Relaxed point defects in YN3O9 (P21/c)

Each is one defect in a periodic cell, named by the atoms that it adds and removes. Nearby atoms may have rearranged, and its site needn't be the most stable one. Unless it was free, the lattice is the bulk crystal's, which may come from another functional.

F in place of one O atom (FN24O71Y8, atomic moments summing to 0.8 μB), loosely relaxed in r2SCAN+rVV10:
104
Lattice="0.5048 6.0983 -9.554 -0.5048 6.0983 9.554 10.8762 6.0983 -0.0062" pbc="T T T"
O 8.465 10.788 -9.134
Y 2.994 7.187 -7.552
O 10.379 11.807 -7.431
Y 8.636 10.238 -6.797
N 11.13 11.503 -6.452
O 1.418 5.833 -6.352
O 5.209 7.552 -6.064
O 6.478 10.092 -5.6
O 10.655 10.728 -5.574
O 3.197 7.632 -5.246
N 4.482 7.804 -5.098
N 6.905 10.45 -4.485
O 8.2 10.524 -4.353
O 0.664 7.442 -4.129
O 4.869 8.205 -3.985
O 2.608 4.18 -3.84
F 2.337 9.912 -3.842
O 6.207 10.749 -3.511
O 9.927 12.334 -3.318
N 0.186 6.744 -3.196
O 3.559 5.957 -2.978
N 3.3 4.748 -2.933
Y 2.62 8.142 -2.902
O 3.547 11.877 -2.938
O 7.433 7.062 -2.842
O 7.4 13.151 -2.822
O 10.157 9.533 -2.627
O 10.186 15.637 -2.581
O 0.882 6.581 -2.15
O 3.727 4.027 -1.987
Y 8.393 11.1 -2.021
N 7.824 7.755 -1.867
N 3.764 11.269 -1.91
N 7.83 13.848 -1.865
O 7.528 8.967 -1.787
O 7.553 15.064 -1.791
O 3.847 10.095 -1.694
N 10.884 9.849 -1.634
N 10.903 15.96 -1.581
O 1.174 3.326 -1.509
O 1.163 9.391 -1.401
O 4.947 7.693 -1.284
O 4.909 13.83 -1.315
O 8.504 7.192 -0.959
O 8.525 13.28 -0.972
O 6.251 5.145 -0.838
O 10.393 10.624 -0.769
O 6.273 11.31 -0.826
O 10.41 16.786 -0.758
O 2.922 7.548 -0.487
N 4.208 7.412 -0.344
N 4.214 13.571 -0.326
N 6.665 4.775 0.28
N 6.667 10.909 0.297
O 7.951 10.781 0.433
O 0.495 1.61 0.741
O 4.599 7.007 0.78
O 0.464 7.683 0.757
O 4.648 13.215 0.786
O 2.462 11.134 0.905
O 2.343 4.997 0.952
O 5.957 4.479 1.245
O 5.934 10.632 1.243
O 9.727 8.927 1.488
O 9.739 15.058 1.496
N -0.005 2.353 1.633
N 0.003 8.472 1.628
O 3.318 3.23 1.801
O 3.357 9.331 1.767
N 3.101 10.55 1.834
N 3.044 4.447 1.854
O 7.178 14.274 1.936
Y 2.486 7.187 1.965
O 7.153 8.19 1.952
O 9.928 11.752 2.1
O 0.741 8.742 2.626
O 0.695 2.587 2.664
O 3.478 5.16 2.793
Y 8.172 10.221 2.781
O 3.487 11.237 2.812
N 7.559 7.487 2.914
N 7.592 13.583 2.903
O 7.262 6.275 2.987
O 7.32 12.365 2.977
N 10.644 11.512 3.124
O 0.908 5.896 3.262
O 4.667 7.559 3.5
O 8.253 8.043 3.816
O 8.268 14.156 3.806
O 6.015 10.082 3.948
O 10.155 10.755 4.008
O 2.669 7.667 4.366
N 3.963 7.806 4.477
N 6.427 10.454 5.067
O 7.722 10.542 5.207
O 0.233 7.56 5.509
O 4.378 8.182 5.596
O 5.712 10.748 6.026
O 9.509 12.392 6.275
N -0.241 6.806 6.406
Y 2.213 8.15 6.754
O 0.479 6.609 7.435
Y 7.907 11.112 7.545
O 2.416 7.561 9.1

F in place of one O atom (FN24O71Y8, charge +1), relaxed in HSE06:
104
Lattice="0.5048 6.0983 -9.554 -0.5048 6.0983 9.554 10.8762 6.0983 -0.0062" pbc="T T T"
Y 2.973 7.159 -7.561
O 10.392 11.776 -7.379
Y 8.639 10.225 -6.8
N 11.11 11.531 -6.375
O 1.353 5.94 -6.234
O 5.183 7.544 -6.103
O 6.51 10.115 -5.621
O 10.649 10.748 -5.522
O 3.212 7.781 -5.255
N 4.495 7.828 -5.141
N 6.913 10.521 -4.524
O 8.189 10.675 -4.407
O 4.932 8.153 -4.025
O 2.579 3.998 -3.925
O 0.717 7.885 -3.835
O 2.615 10.196 -3.675
O 6.206 10.785 -3.567
O 10.032 12.597 -3.272
O 3.526 5.821 -3.239
N 3.244 4.625 -3.07
N 0.288 6.96 -3.104
O 7.332 7.266 -2.908
O 7.405 13.206 -2.917
Y 2.904 7.968 -2.811
N 3.335 10.729 -2.796
O 3.58 11.938 -2.804
O 10.147 9.65 -2.726
O 1.06 6.536 -2.208
O 3.633 4.016 -2.057
Y 8.424 11.214 -2.078
N 7.805 13.93 -1.989
O 10.168 15.941 -2.035
N 7.734 7.868 -1.888
O 3.81 9.989 -1.906
O 7.571 9.08 -1.758
N 10.863 9.863 -1.716
O 1.077 3.205 -1.555
O 4.897 7.528 -1.287
O 4.866 13.863 -1.254
F 1.276 9.432 -1.236
O 8.483 13.411 -1.072
N 10.898 16.206 -1.123
O 8.291 7.191 -0.989
O 10.428 10.664 -0.862
O 6.302 11.367 -0.85
O 6.141 5.042 -0.816
O 2.926 7.493 -0.43
N 4.193 7.335 -0.297
N 4.183 13.526 -0.3
O 10.82 16.884 -0.176
N 6.678 4.685 0.247
N 6.729 10.995 0.248
O 7.962 4.663 0.278
O 8.01 10.9 0.366
O 0.467 1.494 0.732
O 4.613 7 0.812
O 0.529 7.743 0.816
O 4.614 13.167 0.799
O 2.382 5.004 0.944
O 2.42 11.071 1.008
O 6.063 4.359 1.249
O 6.039 10.7 1.213
O 9.735 8.882 1.375
N -0.014 2.308 1.55
O 9.775 15.051 1.548
O 3.304 3.197 1.709
N 0.002 8.418 1.731
N 3.057 4.404 1.815
O 7.122 8.217 1.845
O 3.265 9.292 1.911
N 3.047 10.51 1.941
O 7.257 14.194 1.982
Y 2.487 7.115 2.072
O 10.026 11.671 2.097
O 0.693 2.613 2.542
Y 8.194 10.207 2.645
O 3.489 5.061 2.782
O 7.252 6.282 2.79
N 7.544 7.484 2.762
O 0.637 8.538 2.8
O 3.445 11.214 2.883
N 7.656 13.573 2.984
N 10.678 11.411 3.14
O 7.46 12.355 3.104
O 0.938 5.758 3.328
O 4.63 7.502 3.561
O 8.255 8.005 3.655
O 6 10.064 3.858
O 8.253 14.214 3.881
O 10.131 10.674 3.989
O 2.655 7.558 4.419
N 3.926 7.747 4.529
N 6.417 10.444 4.945
O 7.687 10.461 5.137
O 0.126 7.462 5.593
O 4.328 8.164 5.621
O 5.705 10.846 5.875
O 9.387 12.343 6.351
N -0.34 6.698 6.455
Y 2.176 7.999 6.803
O 0.393 6.404 7.434
Y 7.543 11.254 7.372
O 7.024 9.04 7.585
O 2.394 7.458 9.121

F in place of one O atom (FN24O71Y8, atomic moments summing to 0.8 μB), relaxed in HSE06:
104
Lattice="0.5048 6.0983 -9.554 -0.5048 6.0983 9.554 10.8762 6.0983 -0.0062" pbc="T T T"
O 8.444 10.699 -9.28
Y 3.014 7.141 -7.52
O 10.377 11.769 -7.39
Y 8.648 10.209 -6.82
N 11.112 11.496 -6.405
O 1.362 5.885 -6.274
O 5.165 7.408 -6.065
O 6.539 10.066 -5.616
O 10.655 10.703 -5.556
O 3.212 7.689 -5.208
N 4.493 7.731 -5.091
N 6.954 10.468 -4.52
O 8.224 10.664 -4.426
O 0.672 7.775 -3.962
O 4.956 8.085 -4.005
O 2.865 10.241 -3.891
O 2.576 4.095 -3.815
O 6.261 10.692 -3.543
O 9.94 12.62 -3.256
N 0.24 6.926 -3.163
O 3.578 5.858 -3.036
N 3.458 10.818 -2.957
O 3.569 12.062 -2.95
O 7.324 13.184 -2.981
N 3.27 4.668 -2.939
O 7.42 7.324 -2.864
Y 2.814 8.089 -2.748
O 10.191 9.725 -2.731
O 1.009 6.494 -2.278
Y 8.425 11.259 -2.079
O 3.661 3.98 -1.971
O 3.948 10.142 -2.043
N 7.63 13.946 -2.043
O 9.851 15.823 -1.877
N 7.817 7.872 -1.813
F 1.516 9.267 -1.713
N 10.869 9.915 -1.692
O 7.707 9.085 -1.637
O 1.078 3.256 -1.505
O 4.939 7.637 -1.203
O 4.888 13.823 -1.244
O 8.275 13.469 -1.082
O 8.322 7.139 -0.928
N 10.574 15.975 -0.908
O 6.136 5.088 -0.805
O 10.399 10.694 -0.834
O 6.307 11.338 -0.835
O 2.961 7.339 -0.407
N 4.231 7.314 -0.257
N 4.195 13.535 -0.284
O 10.761 16.916 -0.222
N 6.656 4.677 0.244
N 6.748 11.001 0.268
O 8.029 10.96 0.396
O 0.492 1.506 0.77
O 0.497 7.656 0.802
O 4.621 13.153 0.814
O 4.652 6.977 0.861
O 2.437 11.115 0.918
O 2.375 4.922 1.048
O 6.031 4.347 1.239
O 6.064 10.688 1.233
O 9.771 8.899 1.421
O 9.752 14.971 1.544
N 0.02 2.311 1.595
N 0.011 8.392 1.685
O 3.277 9.279 1.702
O 7.153 8.216 1.828
N 3.043 10.49 1.819
O 3.37 3.187 1.893
N 3.089 4.391 1.931
Y 2.511 7.12 2.035
O 7.236 14.177 2.012
O 10.014 11.684 2.121
O 0.722 2.597 2.595
N 7.549 7.472 2.747
O 0.709 8.627 2.698
Y 8.213 10.201 2.662
O 3.531 5.116 2.844
O 7.246 6.271 2.76
O 3.414 11.124 2.825
N 7.66 13.563 3.007
O 7.475 12.346 3.138
N 10.684 11.434 3.156
O 0.933 5.809 3.333
O 4.618 7.59 3.545
O 8.245 7.982 3.656
O 6.008 10.099 3.845
O 8.272 14.213 3.888
O 10.16 10.68 4.005
O 2.633 7.706 4.369
N 3.901 7.865 4.5
N 6.424 10.489 4.929
O 7.692 10.445 5.136
O 0.136 7.429 5.607
O 4.301 8.281 5.592
O 5.719 10.954 5.832
O 9.424 12.295 6.397
N -0.325 6.703 6.513
Y 2.162 8.035 6.81
Y 7.559 11.239 7.378
O 0.381 6.515 7.526
O 6.78 9.038 7.489
O 2.412 7.542 9.156

F in place of one O atom (FN24O71Y8, charge -1), loosely relaxed in HSE06:
104
Lattice="0.5048 6.0983 -9.554 -0.5048 6.0983 9.554 10.8762 6.0983 -0.0062" pbc="T T T"
Y 3.007 7.166 -7.53
O 10.447 11.724 -7.452
Y 8.674 10.221 -6.819
N 11.152 11.479 -6.44
O 1.402 5.862 -6.296
O 5.179 7.501 -6.118
O 6.563 10.111 -5.607
O 10.669 10.718 -5.574
O 3.241 7.663 -5.203
N 4.522 7.751 -5.111
N 6.986 10.492 -4.507
O 8.261 10.589 -4.382
O 3.042 10.229 -4.068
O 0.73 7.568 -4.016
O 4.991 8.077 -4.023
O 2.602 4.147 -3.751
O 6.288 10.787 -3.551
O 9.996 12.478 -3.213
N 0.271 6.843 -3.116
N 3.527 10.847 -3.101
O 3.546 12.098 -3.112
N 3.304 4.684 -2.857
O 3.59 5.88 -2.9
O 7.381 13.217 -2.852
O 7.45 7.126 -2.824
Y 2.806 8.139 -2.781
O 10.222 9.662 -2.673
O 9.76 15.479 -2.483
O 0.996 6.586 -2.131
O 3.996 10.227 -2.142
F 1.584 9.478 -1.959
Y 8.432 11.208 -2.033
O 3.716 3.959 -1.926
N 7.867 7.806 -1.868
O 7.646 9.025 -1.817
N 7.641 13.887 -1.831
O 7.279 15.065 -1.73
N 10.9 9.886 -1.641
O 1.139 3.287 -1.468
O 4.874 13.72 -1.274
N 10.259 15.447 -1.318
O 4.943 7.75 -1.205
O 8.5 7.228 -0.955
O 8.264 13.317 -0.904
O 6.177 5.195 -0.796
O 10.403 10.642 -0.777
O 6.3 11.222 -0.82
O 10.131 16.557 -0.733
O 2.957 7.501 -0.411
N 4.228 7.437 -0.266
N 4.182 13.475 -0.301
N 6.577 4.808 0.309
N 6.721 10.867 0.286
O 7.997 10.796 0.426
O 7.854 4.723 0.453
O 0.486 1.595 0.814
O 4.64 7.069 0.846
O 0.457 7.587 0.814
O 4.607 13.104 0.802
O 2.404 11.11 0.945
O 2.353 5.002 0.975
O 5.867 4.497 1.25
O 6.018 10.574 1.244
N 0.001 8.405 1.637
O 9.767 8.944 1.551
O 9.718 14.916 1.552
N 0.018 2.356 1.686
O 3.354 9.333 1.746
O 3.298 3.235 1.804
N 3.068 10.533 1.836
N 3.044 4.445 1.86
Y 2.497 7.191 1.997
O 7.192 8.18 1.951
O 7.14 14.296 1.96
O 9.903 11.763 2.174
O 0.767 8.777 2.567
O 0.733 2.597 2.69
O 3.484 5.144 2.791
Y 8.155 10.232 2.777
O 3.456 11.205 2.813
N 7.592 7.49 2.908
O 7.3 12.385 2.947
N 7.554 13.596 2.903
O 7.337 6.279 2.965
N 10.638 11.5 3.161
O 0.893 5.884 3.278
O 4.634 7.562 3.538
O 8.242 8.057 3.818
O 8.219 14.151 3.809
O 5.999 10.113 3.92
O 10.177 10.724 4.024
O 2.645 7.814 4.319
N 3.918 7.885 4.477
N 6.391 10.51 5.028
O 7.663 10.616 5.176
O 0.239 7.439 5.593
O 4.323 8.267 5.579
O 5.667 10.809 5.963
O 9.488 12.336 6.339
N -0.274 6.74 6.506
Y 2.194 8.05 6.804
O 0.383 6.599 7.558
Y 7.832 11.117 7.554
O 2.403 7.519 9.147
